Relaxed crystal structures

HfGeS3 (Pnma), relaxed in HSE06+D3:
{"group": "Pnma", "cell": {"a": 9.152, "b": 3.587, "c": 13.232}, "sites": [["Hf", "4c", 0.1616, 0.25, 0.0472], ["Ge", "4c", 0.0571, 0.25, 0.6608], ["S", "4c", 0.0098, 0.25, 0.8869], ["S", "4c", 0.166, 0.25, 0.4879], ["S", "4c", 0.2833, 0.25, 0.2161]]}
